Relaxed point defects in AgZnGaS3 (C2221)

Each is one defect in a periodic cell, named by the atoms that it adds and removes. Nearby atoms may have rearranged, and its site needn't be the most stable one. Unless it was free, the lattice is the bulk crystal's, which may come from another functional.

One S vacancy (Ag8Ga8S23Zn8, charge +2), loosely relaxed in r2SCAN:
47
Lattice="7.9384 -2.8571 -5.5097 7.9384 -2.8571 5.5097 -7.9384 -8.5713 0" pbc="T T T"
S 2.69 -10.061 -4.281
S 7.963 -4.114 -4.125
S 5.231 -7.231 -4.005
Zn 3.879 -11.504 -2.844
Ga 6.568 -8.613 -2.79
Zn 3.964 -5.676 -2.813
Ga 6.614 -2.841 -2.794
Ag 1.47 -8.569 -2.627
Ag 9.213 -5.784 -2.631
Ga -0.919 -6.161 -2.395
S 5.238 -10.035 -1.601
S -2.797 -6.981 -1.598
S 5.197 -4.147 -1.559
S -0.019 -10.18 -1.372
S 7.845 -7.441 -1.3
S 0.06 -4.492 -1.332
S 10.615 -4.205 -1.258
S 2.713 -1.301 -1.255
S 2.803 -6.965 -1.2
Zn 3.601 -8.957 -0.495
Ag 6.889 -5.442 -0.377
Ag 6.532 -11.507 -0.05
Ag -1.408 -8.502 -0.086
Ga 1.268 -11.481 0.012
Ga -6.621 -8.557 -0.008
Zn -3.937 -5.672 0.03
Zn 11.932 -5.657 0.026
Ag -1.345 -2.868 0.043
Zn 4.036 -2.798 -0.046
Ga 9.28 -8.601 0.051
Ga 1.378 -5.716 0.112
S 2.647 -10.097 1.22
S 10.624 -7.225 1.239
S 2.708 -4.282 1.25
S 7.947 -9.955 1.348
S -2.69 -10.08 1.448
S -0.006 -6.991 1.366
S 7.927 -4.164 1.433
S 5.226 -12.928 1.498
Zn 3.9 -11.464 2.692
Ga 6.603 -2.82 2.73
Ag 1.389 -8.548 2.769
Ag 9.371 -5.728 2.813
Zn 3.596 -5.236 3.086
S 0.024 -10.17 4.093
S 5.289 -4.134 4.079
S 2.724 -7.013 4.23

One S vacancy (Ag8Ga8S23Zn8, charge -2), loosely relaxed in r2SCAN:
47
Lattice="7.9384 -2.8571 -5.5097 7.9384 -2.8571 5.5097 -7.9384 -8.5713 0" pbc="T T T"
S 2.569 -10.011 -4.139
S 7.909 -4.147 -4.133
S 5.261 -7.245 -3.955
Ag 0.999 -7.734 -3.304
Zn 3.939 -5.66 -2.765
Ga 6.626 -2.805 -2.761
Zn 3.911 -11.377 -2.729
Ga 6.678 -8.564 -2.717
Ag 9.3 -5.762 -2.705
S 0.105 -10.107 -1.485
S -0.125 -4.651 -1.503
S 5.272 -4.16 -1.482
S 5.325 -9.953 -1.45
S 2.624 -7.095 -1.374
S 8.049 -7.453 -1.32
S -2.89 -7.164 -1.337
S 10.661 -4.197 -1.238
S 2.597 -1.366 -1.239
Ga 1.28 -5.722 -0.089
Ag -1.351 -2.938 -0.091
Ga 1.312 -11.401 -0.035
Ag -1.316 -8.634 -0.045
Zn 3.986 -8.551 -0.049
Ga -6.645 -8.524 0.048
Ag 6.633 -5.789 -0.036
Zn 11.984 -5.718 0.048
Zn 3.969 -2.838 0.002
Ga 9.306 -9.026 0.142
Zn -3.989 -5.715 0.068
Ag 6.852 -10.712 0.496
S 2.688 -10.094 1.229
S 10.701 -7.255 1.197
S 2.681 -4.406 1.186
S 5.279 -7.337 1.438
S 0.029 -6.989 1.372
S 7.941 -4.07 1.384
S 5.288 -12.87 1.48
S -2.729 -10.067 1.516
Ga 6.574 -9.151 2.594
Zn 4.05 -5.758 2.613
Ag 9.264 -5.86 2.742
Zn 3.889 -11.47 2.787
Ga 6.633 -2.8 2.786
Ag 1.394 -8.606 2.854
S 5.253 -4.185 3.954
S 2.916 -7.077 4.123
S -0.092 -10.078 4.253

One S vacancy (Ag8Ga8S23Zn8, charge +1, atomic moments summing to 0.7 μB), relaxed in r2SCAN:
47
Lattice="7.9384 -2.8571 -5.5097 7.9384 -2.8571 5.5097 -7.9384 -8.5713 0" pbc="T T T"
S 2.652 -10.064 -4.248
S 7.911 -4.097 -4.144
S 5.184 -7.244 -4.008
Zn 3.887 -11.501 -2.856
Ga 6.554 -8.594 -2.786
Zn 3.927 -5.68 -2.821
Ga 6.588 -2.823 -2.79
Ag 9.178 -5.736 -2.666
Ag 1.467 -8.491 -2.585
Ga -0.63 -6.613 -2.078
S -2.913 -6.886 -1.675
S 5.233 -10.035 -1.602
S 5.161 -4.132 -1.566
S -0.021 -10.212 -1.366
S 7.842 -7.398 -1.338
S 0.05 -4.528 -1.328
S 10.625 -4.215 -1.275
S 2.665 -1.327 -1.257
S 2.858 -6.929 -1.122
Zn 3.601 -8.958 -0.484
Ag 6.859 -5.424 -0.39
Ag -1.444 -8.413 -0.164
Ga 1.265 -11.507 0.001
Ag 6.546 -11.487 -0.03
Ga -6.635 -8.553 -0.004
Ga 9.27 -8.608 -0.002
Zn -3.969 -5.707 0.008
Zn 11.947 -5.651 0.027
Ag -1.339 -2.932 0.031
Zn 4.024 -2.769 -0.036
Ga 1.362 -5.65 0.13
S 2.627 -10.122 1.201
S 10.635 -7.225 1.195
S 7.985 -9.93 1.257
S 2.731 -4.253 1.279
S -2.653 -10.05 1.426
S -0.005 -6.975 1.396
S 7.93 -4.187 1.431
S 5.207 -12.898 1.509
Ga 6.629 -2.809 2.715
Zn 3.89 -11.439 2.756
Ag 1.414 -8.542 2.762
Ag 9.341 -5.804 2.804
Zn 3.664 -5.242 3.068
S 0.03 -10.154 4.084
S 5.328 -4.115 4.08
S 2.754 -6.985 4.188

One S vacancy (Ag8Ga8S23Zn8, charge -1, atomic moments summing to 0.7 μB), relaxed in r2SCAN:
47
Lattice="7.9384 -2.8571 -5.5097 7.9384 -2.8571 5.5097 -7.9384 -8.5713 0" pbc="T T T"
S 2.597 -9.99 -4.168
S 7.928 -4.15 -4.131
S 5.276 -7.261 -3.968
Ag 0.993 -7.768 -3.3
Zn 3.968 -5.68 -2.757
Ga 6.634 -2.806 -2.771
Zn 3.907 -11.378 -2.726
Ga 6.666 -8.593 -2.718
Ag 9.312 -5.786 -2.714
S 0.113 -10.089 -1.51
S -0.09 -4.634 -1.502
S 5.276 -4.161 -1.494
S 5.323 -9.962 -1.435
S -2.8 -7.161 -1.437
S 2.632 -7.107 -1.383
S 8.02 -7.451 -1.295
S 10.635 -4.194 -1.247
S 2.62 -1.348 -1.233
Zn 3.978 -8.567 -0.054
Ga 1.298 -5.749 -0.076
Ag -1.348 -2.927 -0.078
Ga 1.302 -11.388 -0.038
Ag -1.321 -8.651 -0.031
Ga -6.645 -8.518 0.043
Zn -3.926 -5.751 0.033
Ag 6.607 -5.769 0.007
Zn 11.944 -5.719 0.024
Zn 3.976 -2.847 0.001
Ga 9.27 -8.924 0.125
Ag 6.874 -10.737 0.492
S 2.691 -10.094 1.228
S 10.662 -7.285 1.224
S 2.697 -4.433 1.195
S 0.024 -7.001 1.372
S 7.924 -4.047 1.387
S 5.289 -12.879 1.456
S -2.743 -10.062 1.515
S 5.272 -7.356 1.464
Ga 6.637 -9.013 2.593
Zn 4.018 -5.773 2.675
Ag 9.263 -5.801 2.739
Zn 3.893 -11.485 2.76
Ag 1.371 -8.635 2.83
Ga 6.607 -2.79 2.799
S 5.235 -4.195 3.973
S 2.842 -7.108 4.19
S -0.111 -10.072 4.269

One Zn vacancy (Ag8Ga8S24Zn7, charge -1, atomic moments summing to 0.8 μB), relaxed in r2SCAN:
47
Lattice="7.9384 -2.8571 -5.5097 7.9384 -2.8571 5.5097 -7.9384 -8.5713 0" pbc="T T T"
S 2.677 -10.086 -4.253
S 7.941 -4.113 -4.131
S 5.213 -7.253 -4.008
Zn 3.997 -11.412 -2.759
Ga 6.575 -8.666 -2.776
Zn 3.872 -5.721 -2.756
Ag 1.438 -8.475 -2.68
Ag 9.3 -5.744 -2.718
Ga 6.627 -2.846 -2.738
S 5.24 -9.942 -1.537
S -2.711 -7.057 -1.492
S 5.236 -4.193 -1.53
S 0.036 -10.177 -1.381
S 7.889 -7.346 -1.393
S -0.02 -4.428 -1.369
S 10.646 -4.195 -1.268
S 2.779 -7.01 -1.221
S 2.706 -1.342 -1.241
Ga 1.36 -5.723 -0.075
Ag 6.564 -11.376 -0.017
Ga -6.608 -8.568 0.001
Ag -1.35 -8.574 0.001
Ga 9.239 -8.563 -0.002
Ag 6.445 -5.811 0.022
Zn -3.951 -5.72 -0.002
Zn 11.95 -5.671 -0.003
Ag -1.408 -2.854 0.025
Zn 3.993 -2.896 -0.001
Ga 1.358 -11.427 0.058
S 2.762 -10.127 1.186
S 10.635 -7.211 1.218
S 0.048 -6.969 1.344
S 2.688 -4.376 1.257
S 7.884 -4.148 1.341
S 7.923 -9.798 1.418
S 5.255 -12.932 1.517
S -2.711 -10.118 1.475
S 5.142 -7.268 1.526
Zn 3.875 -11.397 2.73
Ag 1.471 -8.625 2.662
Ag 9.299 -5.701 2.748
Ga 6.615 -2.864 2.74
Ga 6.535 -8.487 2.759
Zn 3.978 -5.74 2.75
S 5.23 -4.168 4.011
S 0.014 -10.156 4.106
S 2.68 -7.045 4.271

One Ga vacancy (Ag8Ga7S24Zn8, charge -3), relaxed in r2SCAN:
47
Lattice="7.9384 -2.8571 -5.5097 7.9384 -2.8571 5.5097 -7.9384 -8.5713 0" pbc="T T T"
S 2.683 -10.135 -4.33
S 8.01 -3.981 -4.166
S 5.265 -7.205 -4.001
Zn 3.869 -11.342 -2.848
Ag 1.482 -8.669 -2.788
Ag 9.211 -5.615 -2.79
Ga 6.657 -2.966 -2.803
Ga 6.602 -8.566 -2.741
Zn 3.943 -5.712 -2.747
S 5.25 -9.901 -1.487
S -2.713 -7.047 -1.531
S 5.222 -4.223 -1.491
S -0.028 -10.184 -1.356
S 7.974 -7.337 -1.377
S -0.013 -4.428 -1.402
S 2.682 -7.042 -1.24
S 10.678 -4.179 -1.24
S 2.661 -1.27 -1.178
Ag 6.644 -11.528 -0.08
Zn 3.941 -2.774 -0.125
Ga 1.331 -11.428 -0.002
Ag -1.421 -8.579 0.027
Zn 3.983 -8.593 0
Ga 9.286 -8.619 -0.001
Ga 1.318 -5.663 0
Ag 6.581 -5.727 0.009
Zn 11.995 -5.709 -0.009
Zn -3.96 -5.8 0.118
Ag -1.29 -2.733 0.089
S 10.64 -7.246 1.233
S 2.693 -4.355 1.245
S 2.712 -10.098 1.256
S 7.94 -9.844 1.388
S 0.002 -6.947 1.37
S 7.934 -4.108 1.36
S 5.247 -12.965 1.517
S -2.772 -10.107 1.49
S 5.211 -7.237 1.503
Zn 3.877 -11.562 2.829
Ag 1.261 -8.639 2.826
Ga 6.602 -8.583 2.762
Zn 3.912 -5.688 2.765
Ag 9.439 -5.639 2.808
Ga 6.636 -2.741 2.757
S 5.237 -4.192 3.963
S 0.024 -10.293 4.138
S 2.73 -7.079 4.259

One Ga vacancy (Ag8Ga7S24Zn8, charge -2, atomic moments summing to 0.7 μB), relaxed in r2SCAN:
47
Lattice="7.9384 -2.8571 -5.5097 7.9384 -2.8571 5.5097 -7.9384 -8.5713 0" pbc="T T T"
S 2.682 -10.173 -4.36
S 8.005 -3.973 -4.173
S 5.25 -7.219 -4.009
Zn 3.884 -11.34 -2.84
Ag 1.479 -8.691 -2.8
Ag 9.208 -5.624 -2.812
Ga 6.652 -2.934 -2.813
Ga 6.601 -8.565 -2.739
Zn 3.95 -5.71 -2.748
S 5.248 -9.908 -1.478
S -2.701 -7.042 -1.526
S 5.222 -4.19 -1.501
S -0.021 -10.179 -1.367
S 7.961 -7.32 -1.377
S -0.005 -4.431 -1.385
S 2.686 -7.051 -1.258
S 10.662 -4.171 -1.254
S 2.698 -1.253 -1.207
Ag 6.687 -11.551 -0.128
Zn 3.957 -2.765 -0.088
Ga 1.329 -11.426 -0.002
Ag -1.406 -8.577 0.023
Zn 3.976 -8.588 0.01
Ga 9.28 -8.602 0
Ga 1.33 -5.679 0.004
Ag 6.565 -5.71 0.005
Zn 11.963 -5.703 -0.014
Zn -3.971 -5.796 0.097
Ag -1.288 -2.747 0.116
S 10.636 -7.234 1.248
S 2.707 -4.356 1.241
S 2.678 -10.079 1.276
S 7.943 -9.851 1.379
S 0.006 -6.953 1.381
S 7.929 -4.098 1.372
S 5.251 -12.938 1.484
S -2.75 -10.098 1.507
S 5.22 -7.241 1.501
Zn 3.912 -11.506 2.8
Ga 6.615 -8.579 2.761
Zn 3.915 -5.702 2.766
Ag 9.412 -5.625 2.802
Ga 6.62 -2.773 2.782
Ag 1.189 -8.665 2.866
S 5.227 -4.205 3.99
S 0.059 -10.376 4.188
S 2.711 -7.08 4.26

One interstitial S atom (Ag8Ga8S25Zn8, charge -2), relaxed in r2SCAN:
49
Lattice="7.9384 -2.8571 -5.5097 7.9384 -2.8571 5.5097 -7.9384 -8.5713 0" pbc="T T T"
S 2.695 -10.084 -4.245
S 7.997 -4.429 -4.25
S 5.096 -7.114 -3.999
Ga 6.627 -3.122 -2.988
Ga 6.572 -8.344 -2.759
Zn 3.912 -11.361 -2.695
Ag 1.307 -8.563 -2.706
Zn 3.76 -5.714 -2.717
Ag 9.472 -5.726 -2.634
S -0.021 -10.441 -1.726
S 5.167 -4.245 -1.582
S 5.244 -9.777 -1.548
S -2.602 -6.971 -1.407
S 0.034 -4.371 -1.44
S 7.894 -7.179 -1.302
S 2.76 -1.337 -1.265
S 2.605 -7.062 -1.17
S 10.617 -4.078 -1.193
Ag -1.647 -8.978 -0.395
Zn 11.943 -5.702 -0.152
Ag -1.599 -2.879 -0.178
Ag 6.459 -11.387 -0.031
Ga 9.21 -8.536 -0.027
Zn -3.975 -5.687 0.021
Ag 6.416 -5.653 0.047
Zn 3.977 -2.899 -0.039
Ga -6.583 -8.676 0.08
Zn 4.021 -8.547 0.058
Ga 1.238 -5.629 0.053
Ga 1.275 -11.267 0.173
S 0.228 -9.523 1.211
S 10.635 -7.227 1.168
S 2.719 -4.375 1.23
S 3.236 -10.339 1.257
S 5.273 -13.105 1.433
S 7.908 -9.805 1.36
S -0.114 -6.677 1.423
S 7.947 -4.231 1.373
S -2.952 -10.123 1.533
S 5.203 -7.205 1.572
Ga 6.908 -2.504 2.48
Ag 9.424 -5.697 2.727
Ga 6.642 -8.522 2.763
Zn 3.979 -5.607 2.809
Zn 4.25 -11.557 2.896
Ag 1.915 -8.918 2.965
S 5.299 -4.044 3.864
S 2.695 -6.993 4.248
S 0.055 -10.2 4.364

One interstitial S atom (Ag8Ga8S25Zn8, charge -1, atomic moments summing to 0.8 μB), loosely relaxed in r2SCAN:
49
Lattice="7.9384 -2.8571 -5.5097 7.9384 -2.8571 5.5097 -7.9384 -8.5713 0" pbc="T T T"
S 2.721 -10.078 -4.242
S 7.994 -4.325 -4.174
S 5.179 -7.162 -4.019
Ga 6.622 -3.004 -2.924
Ga 6.614 -8.429 -2.775
Zn 3.862 -5.71 -2.756
Zn 3.904 -11.381 -2.698
Ag 1.366 -8.553 -2.728
Ag 9.46 -5.736 -2.662
S -0.047 -10.294 -1.632
S 5.275 -9.831 -1.552
S 5.202 -4.214 -1.578
S -2.666 -7.014 -1.485
S 0.02 -4.393 -1.43
S 7.933 -7.243 -1.346
S 2.74 -1.326 -1.279
S 2.679 -7.041 -1.225
S 10.601 -4.09 -1.194
Ag -1.522 -8.661 -0.121
Zn 11.923 -5.69 -0.124
Zn 3.978 -2.88 -0.074
Ag -1.492 -2.839 -0.115
Ag 6.509 -11.39 -0.006
Ga 9.241 -8.555 -0.023
Zn 4.056 -8.543 -0.005
Zn -3.933 -5.706 0.025
Ag 6.435 -5.725 -0.027
Ga 1.309 -5.629 -0.011
Ga 1.207 -11.335 0.136
Ga -6.563 -8.654 0.091
S 3.042 -10.205 1.234
S 10.67 -7.249 1.166
S 2.734 -4.369 1.215
S 0.082 -9.692 1.341
S 5.242 -13.042 1.435
S 7.934 -9.809 1.366
S -0.011 -6.74 1.384
S 7.931 -4.325 1.365
S -2.954 -10.133 1.521
S 5.215 -7.229 1.546
Ga 6.783 -2.715 2.589
Ag 9.436 -5.749 2.734
Zn 4.094 -11.508 2.788
Ga 6.643 -8.539 2.753
Zn 3.984 -5.639 2.762
Ag 1.637 -8.692 2.889
S 5.28 -4.089 3.905
S 2.741 -7.014 4.256
S 0.029 -10.238 4.363

One interstitial Ag atom (Ag9Ga8S24Zn8, charge +1), relaxed in r2SCAN:
49
Lattice="7.9384 -2.8571 -5.5097 7.9384 -2.8571 5.5097 -7.9384 -8.5713 0" pbc="T T T"
S 2.713 -10.098 -4.274
S 7.939 -4.134 -4.153
S 5.204 -7.233 -4.011
Zn 3.949 -5.648 -2.863
Zn 3.921 -11.436 -2.77
Ag 1.381 -8.577 -2.807
Ga 6.562 -2.915 -2.823
Ga 6.547 -8.514 -2.691
Ag 9.295 -5.726 -2.749
S 5.227 -9.931 -1.51
S -2.716 -7.028 -1.53
S 5.214 -4.208 -1.53
S -0.034 -10.292 -1.39
S 7.917 -7.293 -1.363
S -0.006 -4.419 -1.406
S 10.664 -4.231 -1.288
S 2.78 -6.954 -1.242
S 2.71 -1.357 -1.221
Ga 1.334 -11.57 -0.004
Ag 6.577 -11.438 0.012
Ga -6.61 -8.578 0.004
Ag 1.245 -8.574 0.008
Zn 4.109 -8.592 0.022
Ga 9.255 -8.564 -0.012
Ag -1.531 -8.542 0.029
Zn -3.944 -5.714 -0.004
Ag 6.524 -5.705 0.012
Zn 11.957 -5.721 -0.037
Ga 1.346 -5.575 -0.006
Ag -1.395 -2.87 0.009
Zn 4.027 -2.858 -0.001
S 10.625 -7.202 1.202
S 2.764 -10.207 1.255
S 2.738 -4.338 1.269
S 7.94 -9.819 1.374
S -0.017 -6.837 1.395
S 7.925 -4.155 1.396
S 5.224 -12.958 1.484
S -2.709 -10.11 1.524
S 5.227 -7.233 1.522
Zn 3.991 -11.513 2.845
Ag 1.383 -8.57 2.83
Ga 6.625 -8.562 2.75
Zn 3.931 -5.711 2.764
Ag 9.354 -5.708 2.764
Ga 6.616 -2.871 2.763
S 5.242 -4.207 3.994
S 0.002 -10.188 4.132
S 2.715 -7.036 4.268

One interstitial Zn atom (Ag8Ga8S24Zn9, charge +2), relaxed in r2SCAN:
49
Lattice="7.9384 -2.8571 -5.5097 7.9384 -2.8571 5.5097 -7.9384 -8.5713 0" pbc="T T T"
S 2.66 -10.046 -4.313
S 7.957 -4.115 -4.12
S 5.242 -7.275 -3.97
Zn 3.913 -11.399 -2.959
Ga 6.717 -8.536 -2.785
Ag 9.286 -5.779 -2.808
Zn 3.96 -5.724 -2.761
Ag 1.381 -8.569 -2.746
Ga 6.665 -2.897 -2.727
S 5.192 -9.894 -1.54
S -2.698 -7.044 -1.5
S 5.229 -4.175 -1.539
S -0.031 -10.132 -1.385
S -0.033 -4.458 -1.359
S 7.948 -7.304 -1.345
S 2.683 -7.022 -1.286
S 10.657 -4.164 -1.235
S 2.671 -1.391 -1.216
Ag 6.797 -11.46 -0.017
Ga 1.182 -11.431 0.009
Zn 4.214 -11.416 -0.009
Ga -6.613 -8.584 -0.003
Ag -1.414 -8.554 0.042
Ga 9.282 -8.582 0.005
Zn 4 -8.401 -0.02
Zn 11.929 -5.896 0.016
Zn -3.907 -5.703 -0.004
Ga 1.326 -5.697 -0.014
Ag 6.504 -5.709 -0.014
Zn 4.008 -2.887 0.002
Ag -1.391 -2.869 0.056
S 2.715 -10.119 1.227
S 2.722 -4.396 1.236
S 10.612 -7.26 1.293
S 7.947 -9.813 1.389
S 0.034 -6.992 1.37
S 7.903 -4.153 1.381
S 5.175 -12.97 1.514
S -2.715 -10.119 1.496
S 5.233 -7.227 1.521
Ga 6.612 -8.567 2.76
Zn 3.921 -5.72 2.752
Ag 9.284 -5.737 2.779
Ga 6.58 -2.892 2.752
Ag 1.354 -8.505 2.86
Zn 3.92 -11.455 2.952
S 5.241 -4.233 4.004
S 0.035 -10.223 4.067
S 2.745 -7.035 4.285

One interstitial Zn atom (Ag8Ga8S24Zn9, charge +1, atomic moments summing to 0.7 μB), relaxed in r2SCAN:
49
Lattice="7.9384 -2.8571 -5.5097 7.9384 -2.8571 5.5097 -7.9384 -8.5713 0" pbc="T T T"
S 2.683 -10.062 -4.308
S 5.231 -7.182 -4.054
S 7.984 -4.134 -4.126
Zn 3.918 -11.387 -2.879
Ga 6.673 -8.481 -2.839
Ag 9.287 -5.801 -2.815
Zn 3.942 -5.719 -2.765
Ag 1.36 -8.621 -2.738
Ga 6.637 -2.96 -2.693
S 5.251 -9.851 -1.581
S -2.705 -7.055 -1.497
S 5.23 -4.267 -1.466
S -0.042 -10.164 -1.362
S 7.953 -7.303 -1.352
S -0.018 -4.462 -1.378
S 2.695 -7.06 -1.299
S 10.584 -4.184 -1.248
S 2.717 -1.376 -1.228
Ga 1.185 -11.424 0.03
Zn 4.214 -11.406 0.002
Ag 6.806 -11.442 -0.014
Ga -6.597 -8.597 -0.003
Ag -1.407 -8.566 0.047
Ga 9.278 -8.568 0.006
Zn 4.007 -8.47 -0.03
Ag 6.541 -5.77 0.04
Zn 11.93 -5.813 0.031
Zn -3.913 -5.696 -0.005
Ga 1.345 -5.717 -0.043
Zn 4.021 -2.896 0.001
Ag -1.356 -2.817 -0.009
S 2.727 -4.412 1.224
S 2.639 -10.076 1.27
S 10.616 -7.234 1.282
S 0.023 -6.954 1.335
S 7.966 -9.81 1.403
S 7.895 -4.15 1.403
S 5.247 -13.001 1.549
S -2.732 -10.106 1.511
S 5.207 -7.257 1.535
Ga 6.608 -8.581 2.764
Ag 1.296 -8.477 2.849
Zn 3.92 -5.72 2.756
Ag 9.301 -5.717 2.791
Ga 6.576 -2.873 2.76
Zn 3.939 -11.451 2.869
S 5.21 -4.198 3.999
S 0.033 -10.226 4.089
S 2.726 -7.035 4.278

One interstitial Ga atom (Ag8Ga9S24Zn8, charge +3), loosely relaxed in r2SCAN:
49
Lattice="7.9384 -2.8571 -5.5097 7.9384 -2.8571 5.5097 -7.9384 -8.5713 0" pbc="T T T"
S 2.642 -10.028 -4.332
S 7.961 -4.117 -4.112
S 5.246 -7.304 -3.949
Zn 3.919 -11.384 -3.045
Ag 1.373 -8.56 -2.758
Ga 6.779 -8.515 -2.81
Ag 9.273 -5.786 -2.816
Zn 3.971 -5.728 -2.767
Ga 6.7 -2.91 -2.7
S 5.216 -4.152 -1.558
S 5.142 -9.896 -1.53
S -2.689 -7.046 -1.496
S -0.026 -10.108 -1.383
S -0.048 -4.456 -1.352
S 7.954 -7.298 -1.327
S 2.671 -7.01 -1.308
S 10.699 -4.122 -1.213
S 2.644 -1.416 -1.207
Ag 6.811 -11.479 -0.02
Ga 1.146 -11.421 0.019
Ga 4.243 -11.407 -0.01
Ga -6.616 -8.585 -0.004
Ga 9.29 -8.6 0.005
Zn 4.008 -8.306 -0.018
Zn 11.917 -5.969 0.009
Zn -3.896 -5.706 -0.009
Ga 1.329 -5.685 -0.027
Ag 6.489 -5.682 -0.032
Zn 3.991 -2.898 0.006
Ag -1.422 -8.549 0.056
Ag -1.398 -2.88 0.082
S 2.769 -10.142 1.208
S 2.72 -4.4 1.243
S 10.597 -7.275 1.307
S 7.932 -9.819 1.377
S 0.058 -7.005 1.363
S 7.899 -4.16 1.383
S 5.122 -12.968 1.497
S -2.719 -10.13 1.482
S 5.255 -7.204 1.528
Ga 6.568 -2.898 2.748
Ga 6.617 -8.567 2.759
Ag 9.26 -5.751 2.775
Zn 3.922 -5.72 2.753
Ag 1.34 -8.495 2.893
Zn 3.924 -11.473 3.039
S 5.254 -4.25 4.007
S 0.037 -10.23 4.053
S 2.76 -7.038 4.285

One interstitial Ga atom (Ag8Ga9S24Zn8, charge +1), relaxed in r2SCAN:
49
Lattice="7.9384 -2.8571 -5.5097 7.9384 -2.8571 5.5097 -7.9384 -8.5713 0" pbc="T T T"
S 2.816 -10.216 -4.373
Ga 0.01 -9.484 -4.268
S 5.215 -7.239 -4.059
S 7.983 -4.182 -4.136
Zn 3.963 -11.553 -2.8
Ga 6.61 -8.564 -2.822
Zn 3.93 -5.718 -2.827
Ga 6.627 -2.927 -2.765
Ag 9.351 -5.778 -2.728
Ag 1.792 -8.844 -2.464
S 5.102 -9.837 -1.648
S 5.233 -4.238 -1.554
S -2.705 -7.06 -1.546
S 7.896 -7.331 -1.406
S -0.016 -10.235 -1.311
S -0.033 -4.433 -1.344
S 10.649 -4.21 -1.27
S 2.746 -1.426 -1.315
S 2.734 -6.983 -1.245
Ga -6.577 -8.715 -0.103
Ga 9.265 -8.564 -0.074
Zn 11.915 -5.759 -0.077
Zn -3.92 -5.708 -0.051
Ga 1.343 -11.494 0.038
Ag -1.392 -8.55 -0.003
Zn 3.968 -8.54 0.016
Ga 1.291 -5.707 -0.002
Ag 6.543 -5.717 -0.005
Zn 4.023 -2.919 -0.026
Ag -1.431 -2.8 0.001
Ag 5.995 -10.967 0.272
S 2.684 -10.091 1.242
S 10.641 -7.261 1.182
S 2.691 -4.387 1.216
S 7.953 -9.724 1.409
S 0.011 -6.996 1.373
S 7.963 -4.191 1.383
S 5.134 -13.007 1.495
S -2.678 -10.158 1.451
S 5.209 -7.227 1.496
Ag 9.328 -5.817 2.743
Zn 3.887 -5.732 2.723
Ga 6.605 -2.932 2.711
Zn 3.896 -11.42 2.751
Ag 1.315 -8.64 2.808
Ga 6.582 -8.506 2.787
S 5.197 -4.23 3.949
S -0.048 -10.25 4.13
S 2.681 -7.082 4.225

One interstitial Ga atom (Ag8Ga9S24Zn8, charge +2, atomic moments summing to 0.8 μB), relaxed in r2SCAN:
49
Lattice="7.9384 -2.8571 -5.5097 7.9384 -2.8571 5.5097 -7.9384 -8.5713 0" pbc="T T T"
S 2.77 -10.177 -4.331
S 5.245 -7.238 -4.052
S 8.014 -4.149 -4.141
Zn 3.936 -11.519 -2.771
Ag 1.352 -8.667 -2.816
Ga 6.639 -8.56 -2.819
Zn 3.926 -5.779 -2.804
Ag 9.373 -5.774 -2.744
Ga 6.68 -3.02 -2.646
S 5.1 -9.814 -1.671
S -2.672 -7.071 -1.491
S 5.241 -4.309 -1.513
S 7.921 -7.325 -1.395
S -0.01 -4.43 -1.366
S 0.005 -10.225 -1.328
S 2.621 -7.076 -1.333
S 2.823 -1.467 -1.331
S 10.668 -4.223 -1.237
Ga -6.439 -8.759 -0.07
Ga 9.297 -8.562 -0.089
Zn 11.919 -5.81 -0.075
Ga 1.372 -11.468 0.038
Ag -1.362 -8.589 0.038
Zn 3.935 -8.48 -0.048
Zn -3.9 -5.716 -0.013
Ga 1.301 -5.727 -0.023
Zn 4.074 -2.952 0.011
Ag -1.372 -2.826 0.034
Ag 6.604 -5.742 0.064
Ag 5.744 -10.735 0.448
Ga 7.628 -12.407 0.881
S 2.742 -10.093 1.249
S 10.649 -7.278 1.22
S 2.708 -4.417 1.209
S 7.915 -9.753 1.382
S 0.025 -7 1.374
S 7.969 -4.125 1.407
S 5.264 -13.048 1.512
S -2.694 -10.134 1.492
S 5.199 -7.241 1.491
Ag 9.317 -5.784 2.719
Zn 3.903 -5.736 2.73
Ga 6.572 -2.917 2.737
Zn 3.947 -11.396 2.796
Ag 1.38 -8.601 2.766
Ga 6.561 -8.496 2.821
S 5.237 -4.252 3.979
S 0.07 -10.253 4.152
S 2.717 -7.089 4.247

S in place of one Ag atom (Ag7Ga8S25Zn8, charge +1), loosely relaxed in r2SCAN:
48
Lattice="7.9384 -2.8571 -5.5097 7.9384 -2.8571 5.5097 -7.9384 -8.5713 0" pbc="T T T"
S 2.713 -10.108 -4.249
S 7.971 -4.144 -4.145
S 5.17 -7.19 -4.011
Zn 3.987 -11.516 -2.81
Zn 3.884 -5.694 -2.759
Ag 1.303 -8.715 -2.674
Ga 6.454 -8.503 -2.68
Ag 9.375 -5.69 -2.73
Ga 6.672 -2.916 -2.718
S 5.214 -9.959 -1.498
S -2.648 -6.795 -1.457
S 5.222 -4.242 -1.525
S 7.915 -7.311 -1.435
S 0.075 -4.382 -1.414
S -0.041 -10.259 -1.286
S 2.713 -7.125 -1.282
S 10.715 -4.214 -1.231
S 2.806 -1.327 -1.175
Ga 1.427 -5.679 -0.146
Ga 1.338 -11.498 -0.004
Ag 6.595 -11.45 0.009
Ga -6.594 -8.575 0.005
Zn 4 -8.635 0.023
Ga 9.241 -8.557 -0.044
Ag 6.557 -5.713 0.01
Zn 12.003 -5.735 -0.005
Ag -1.357 -2.891 0.031
Zn 4.081 -2.921 0.036
S -1.607 -7.841 0.056
Zn -4.119 -5.59 0.081
S 10.645 -7.252 1.192
S -0.176 -6.863 1.242
S 2.687 -4.428 1.247
S 2.711 -10.126 1.293
S 7.997 -9.848 1.376
S 7.991 -4.199 1.403
S 5.295 -12.985 1.522
S -2.648 -10.204 1.533
S 5.227 -7.263 1.499
Ag 1.229 -8.567 2.638
Zn 3.91 -11.56 2.707
Ga 6.77 -8.46 2.655
Zn 3.938 -5.731 2.761
Ag 9.494 -5.665 2.772
Ga 6.638 -2.955 2.766
S 5.251 -4.273 4.015
S 0.007 -10.218 4.12
S 2.589 -7.075 4.162
